Relaxed structures: Pm-3m YPt3(110) on Pnma Bi2S3(100)

2 cells of YPt3(110) on 1 of Bi2S3(100), with [001] along [010]; the film is strained by −2.5% and −4.0% in the plane and +3.4% along its normal. The learned potential PET-MAD placed the film on the substrate, for up to three pairs of terminations. DFT then relaxed up to 6 Å on each side of the interface, with the rest of the substrate held and the rest of the film rigid, and the same atoms of each slab alone.

The interface (16 Bi, 24 Pt, 24 S and 8 Y atoms), relaxed in r2SCAN+rVV10:
72
Lattice="3.9862 0 0 0 11.1017 0 0 0 50.4" pbc="T T F"
S 0.989 2.112 7.654
Bi 2.981 0.486 8.412
S 2.98 5.05 8.612
S 0.99 9.658 9.633
Bi 0.987 3.841 9.826
Bi 2.984 7.551 10.4
S 2.982 1.465 10.757
S 0.989 6.193 11.582
Bi 0.99 10.809 11.987
S 2.984 9.006 12.632
S 0.997 3.408 13.446
Bi 2.99 5.189 14.059
S 2.99 0.631 14.496
S 0.997 6.979 15.327
Bi 0.997 1.936 15.719
Bi 2.99 9.166 16.05
S 2.99 4.123 16.441
S 0.997 10.471 17.273
Bi 0.997 5.913 17.709
S 2.99 7.694 18.323
S 0.997 2.143 19.135
Bi 2.99 0.362 19.749
S 2.99 4.92 20.185
S 0.997 9.674 21.017
Bi 0.997 3.615 21.408
Bi 2.99 7.487 21.74
S 2.99 1.428 22.131
S 0.997 6.182 22.962
Bi 0.997 10.739 23.399
S 2.99 8.958 24.012
S 2.998 4.866 25.666
Bi 1.003 6.593 25.69
S 1.014 0.754 26.335
S 3.008 8.302 27.379
Bi 3.008 2.264 27.506
Bi 1.014 9.732 28.464
S 1.014 3.763 28.88
Bi 3.008 5.739 29.717
S 3.008 0.692 29.777
S 1.015 7.868 30.397
Pt 1.016 0.358 31.108
Pt 1.016 4.398 31.145
Y 3.009 2.463 32.15
Y 3.008 8.071 32.375
Pt 3.009 5.307 32.673
Pt 3.009 10.798 32.728
Pt 1.016 1.139 33.944
Pt 1.016 3.856 33.923
Pt 1.016 6.685 34.013
Pt 1.016 9.426 34.013
Pt 3.009 2.511 35.394
Pt 3.009 8.064 35.445
Y 3.009 5.277 35.549
Y 3.009 10.843 35.567
Pt 1.016 1.118 36.996
Pt 1.016 3.894 36.996
Pt 1.016 6.669 36.996
Pt 1.016 9.445 36.996
Y 3.008 2.5 38.447
Y 3.008 8.051 38.447
Pt 3.008 5.269 38.551
Pt 3.008 10.82 38.551
Pt 1.014 1.098 39.999
Pt 1.015 3.927 40.014
Pt 1.014 6.649 39.999
Pt 1.015 9.478 40.014
Pt 3.01 2.574 41.328
Pt 3.01 8.124 41.328
Y 3.005 5.292 41.708
Y 3.005 10.843 41.708
Pt 1.019 1.577 42.736
Pt 1.019 7.128 42.736

The slab of Pnma Bi2S3(100) alone (16 Bi and 24 S atoms), relaxed in r2SCAN+rVV10:
40
Lattice="3.9862 0 0 0 11.1017 0 0 0 35.84" pbc="T T F"
S 0.989 2.112 6.851
Bi 2.981 0.486 7.609
S 2.98 5.05 7.809
S 0.99 9.658 8.829
Bi 0.987 3.841 9.023
Bi 2.984 7.551 9.597
S 2.982 1.465 9.953
S 0.989 6.193 10.778
Bi 0.99 10.809 11.184
S 2.984 9.006 11.828
S 0.997 3.408 12.642
Bi 2.99 5.189 13.255
S 2.99 0.631 13.692
S 0.997 6.979 14.524
Bi 0.997 1.936 14.915
Bi 2.99 9.166 15.246
S 2.99 4.123 15.638
S 0.997 10.471 16.469
Bi 0.997 5.913 16.906
S 2.99 7.694 17.519
S 0.997 2.143 18.332
Bi 2.99 0.362 18.945
S 2.99 4.92 19.382
S 0.997 9.674 20.214
Bi 0.997 3.615 20.605
Bi 2.99 7.487 20.936
S 2.99 1.428 21.327
S 0.997 6.182 22.159
Bi 0.997 10.739 22.596
S 2.99 8.958 23.209
S 1.019 3.45 24.006
Bi 3.018 5.256 24.657
S 3.01 0.646 25.064
S 1.018 7.027 25.882
Bi 1.016 2.006 26.234
Bi 3.011 9.401 26.818
S 3.012 4.117 27.019
S 1.018 10.622 28.032
Bi 1.017 6.06 28.23
S 3.01 7.69 28.987

The strained slab of Pm-3m YPt3(110) alone (24 Pt and 8 Y atoms), relaxed in r2SCAN+rVV10:
32
Lattice="3.9862 0 0 0 11.1017 0 0 0 25.6" pbc="T T F"
Pt 1.018 4.318 7.122
Pt 1.018 9.869 7.122
Y 3.011 2.519 8.106
Y 3.011 8.07 8.106
Pt 3.011 5.378 8.515
Pt 3.011 10.929 8.515
Pt 1.018 1.19 9.808
Pt 1.018 3.914 9.805
Pt 1.018 6.741 9.808
Pt 1.018 9.465 9.805
Pt 3.011 2.513 11.241
Pt 3.011 8.063 11.241
Y 3.011 5.296 11.37
Y 3.011 10.847 11.37
Pt 1.018 1.13 12.798
Pt 1.018 3.905 12.798
Pt 1.018 6.681 12.798
Pt 1.018 9.456 12.798
Y 3.01 2.512 14.249
Y 3.01 8.062 14.249
Pt 3.011 5.281 14.353
Pt 3.011 10.831 14.353
Pt 1.017 1.109 15.801
Pt 1.018 3.938 15.816
Pt 1.017 6.66 15.801
Pt 1.018 9.489 15.816
Pt 3.012 2.585 17.13
Pt 3.012 8.136 17.13
Y 3.007 5.303 17.511
Y 3.007 10.854 17.511
Pt 1.021 1.588 18.538
Pt 1.021 7.139 18.538

The interface (16 Bi, 24 Pt, 24 S and 8 Y atoms), relaxed in r2SCAN+rVV10:
72
Lattice="3.9862 0 0 0 11.1017 0 0 0 48" pbc="T T F"
S 0.989 2.112 7.02
Bi 2.981 0.486 7.778
S 2.98 5.05 7.978
S 0.99 9.658 8.998
Bi 0.987 3.841 9.192
Bi 2.984 7.551 9.766
S 2.982 1.465 10.122
S 0.989 6.193 10.947
Bi 0.99 10.809 11.352
S 2.984 9.006 11.997
S 0.997 3.408 12.811
Bi 2.99 5.189 13.424
S 2.99 0.631 13.861
S 0.997 6.979 14.693
Bi 0.997 1.936 15.084
Bi 2.99 9.166 15.415
S 2.99 4.123 15.806
S 0.997 10.471 16.638
Bi 0.997 5.913 17.075
S 2.99 7.694 17.688
S 0.997 2.143 18.501
Bi 2.99 0.362 19.114
S 2.99 4.92 19.551
S 0.997 9.674 20.382
Bi 0.997 3.615 20.774
Bi 2.99 7.487 21.105
S 2.99 1.428 21.496
S 0.997 6.182 22.328
Bi 0.997 10.739 22.765
S 2.99 8.958 23.378
S 1.178 3.31 24.096
Bi 3.334 5.115 24.672
S 3.424 0.307 25.519
S 0.982 6.995 26.064
Bi 1.32 1.962 26.579
Bi 3.167 8.852 26.599
S 3.323 3.974 27.019
S 0.966 9.302 28.681
S 3.725 1.494 28.835
Bi 2.604 5.89 28.863
Pt 0.358 10.866 30.27
Pt 0.497 7.988 30.469
Pt 0.6 5.33 30.588
Pt 0.518 2.445 30.697
Y 2.488 9.437 31.89
Y 2.572 3.879 31.984
Pt 2.561 6.651 32.049
Pt 2.517 1.075 32.069
Pt 0.538 8.045 33.428
Pt 0.525 10.804 33.425
Pt 0.571 2.513 33.485
Pt 0.571 5.263 33.487
Pt 2.527 9.442 34.904
Y 2.543 1.097 34.982
Pt 2.553 3.889 34.953
Y 2.549 6.677 34.986
Pt 0.551 2.491 36.449
Pt 0.55 5.278 36.448
Pt 0.551 8.042 36.449
Pt 0.55 10.829 36.448
Y 2.543 3.887 37.907
Y 2.543 9.438 37.907
Pt 2.544 1.113 38.019
Pt 2.544 6.664 38.019
Pt 0.55 2.473 39.537
Pt 0.55 5.297 39.537
Pt 0.55 8.024 39.537
Pt 0.55 10.848 39.537
Pt 2.547 3.884 40.729
Pt 2.547 9.435 40.729
Y 2.538 1.112 40.999
Y 2.538 6.663 40.999

The strained slab of Pm-3m YPt3(110) alone (24 Pt and 8 Y atoms), relaxed in r2SCAN+rVV10:
32
Lattice="3.9862 0 0 0 11.1017 0 0 0 24" pbc="T T F"
Pt 0.562 2.44 6.79
Pt 0.561 5.282 6.79
Pt 0.561 7.991 6.79
Pt 0.561 10.833 6.79
Y 2.555 3.861 8.119
Y 2.555 9.412 8.119
Pt 2.555 1.086 8.244
Pt 2.555 6.637 8.244
Pt 0.562 2.474 9.693
Pt 0.561 5.247 9.692
Pt 0.562 8.025 9.692
Pt 0.561 10.798 9.692
Pt 2.554 3.86 11.145
Pt 2.554 9.411 11.145
Y 2.555 1.085 11.191
Y 2.555 6.636 11.191
Pt 0.562 2.467 12.655
Pt 0.561 5.254 12.653
Pt 0.562 8.018 12.655
Pt 0.561 10.805 12.653
Y 2.554 3.862 14.112
Y 2.554 9.413 14.112
Pt 2.555 1.088 14.225
Pt 2.555 6.639 14.225
Pt 0.561 2.449 15.743
Pt 0.561 5.272 15.742
Pt 0.561 8 15.743
Pt 0.561 10.823 15.742
Pt 2.558 3.859 16.934
Pt 2.558 9.41 16.934
Y 2.549 1.087 17.205
Y 2.549 6.638 17.205

The interface (16 Bi, 24 Pt, 24 S and 8 Y atoms), relaxed in r2SCAN+rVV10:
72
Lattice="3.9862 0 0 0 11.1017 0 0 0 48" pbc="T T F"
S 0.989 2.112 6.92
Bi 2.981 0.486 7.678
S 2.98 5.05 7.878
S 0.99 9.658 8.898
Bi 0.987 3.841 9.092
Bi 2.984 7.551 9.666
S 2.982 1.465 10.022
S 0.989 6.193 10.847
Bi 0.99 10.809 11.252
S 2.984 9.006 11.897
S 0.997 3.408 12.711
Bi 2.99 5.189 13.324
S 2.99 0.631 13.761
S 0.997 6.979 14.593
Bi 0.997 1.936 14.984
Bi 2.99 9.166 15.315
S 2.99 4.123 15.707
S 0.997 10.471 16.538
Bi 0.997 5.913 16.975
S 2.99 7.694 17.588
S 0.997 2.143 18.401
Bi 2.99 0.362 19.014
S 2.99 4.92 19.451
S 0.997 9.674 20.282
Bi 0.997 3.615 20.674
Bi 2.99 7.487 21.005
S 2.99 1.428 21.396
S 0.997 6.182 22.228
Bi 0.997 10.739 22.665
S 2.99 8.958 23.278
S 0.702 3.586 24.122
Bi 2.558 5.507 24.767
S 2.727 0.714 25.102
S 0.711 7.121 25.91
Bi 0.739 2.09 26.219
Bi 2.676 9.484 26.85
S 2.694 4.062 27.235
Bi 0.703 5.741 28.362
S 0.701 10.648 28.356
S 2.708 7.731 28.807
Y 0.718 2.798 30.699
Y 0.716 8.428 30.661
Pt 0.719 0.072 30.808
Pt 0.718 5.589 31.025
Pt 2.711 1.47 32.157
Pt 2.711 4.205 32.217
Pt 2.711 9.776 32.223
Pt 2.71 7.008 32.298
Pt 0.718 2.842 33.699
Pt 0.717 8.398 33.719
Y 0.718 0.073 33.756
Y 0.717 5.617 33.867
Pt 2.711 1.456 35.252
Pt 2.711 4.212 35.274
Pt 2.71 7.023 35.286
Pt 2.711 9.782 35.263
Pt 0.718 0.069 36.747
Pt 0.718 5.62 36.747
Y 0.717 2.843 36.76
Y 0.717 8.394 36.76
Pt 2.711 1.451 38.228
Pt 2.712 4.236 38.229
Pt 2.711 7.002 38.228
Pt 2.712 9.787 38.229
Pt 0.72 2.845 39.721
Pt 0.72 8.396 39.721
Y 0.717 0.069 39.783
Y 0.717 5.62 39.783
Pt 2.711 1.491 41.118
Pt 2.713 4.2 41.117
Pt 2.711 7.042 41.118
Pt 2.713 9.751 41.117

The strained slab of Pm-3m YPt3(110) alone (24 Pt and 8 Y atoms), relaxed in r2SCAN+rVV10:
32
Lattice="3.9862 0 0 0 11.1017 0 0 0 24" pbc="T T F"
Y 0.719 2.864 6.835
Y 0.719 8.415 6.835
Pt 0.719 0.089 7.11
Pt 0.719 5.64 7.11
Pt 2.712 1.5 8.274
Pt 2.712 4.228 8.274
Pt 2.712 7.051 8.274
Pt 2.712 9.779 8.274
Pt 0.719 2.865 9.793
Pt 0.719 8.415 9.793
Y 0.719 0.089 9.896
Y 0.719 5.64 9.896
Pt 2.712 1.484 11.346
Pt 2.712 4.244 11.346
Pt 2.712 7.035 11.345
Pt 2.712 9.795 11.346
Pt 0.72 0.089 12.83
Y 0.719 2.863 12.842
Pt 0.72 5.64 12.83
Y 0.719 8.414 12.842
Pt 2.713 1.471 14.311
Pt 2.714 4.256 14.312
Pt 2.713 7.022 14.311
Pt 2.714 9.807 14.312
Pt 0.722 2.865 15.803
Pt 0.722 8.416 15.803
Y 0.719 0.089 15.866
Y 0.719 5.64 15.866
Pt 2.713 1.511 17.201
Pt 2.714 4.22 17.199
Pt 2.713 7.062 17.201
Pt 2.714 9.771 17.199
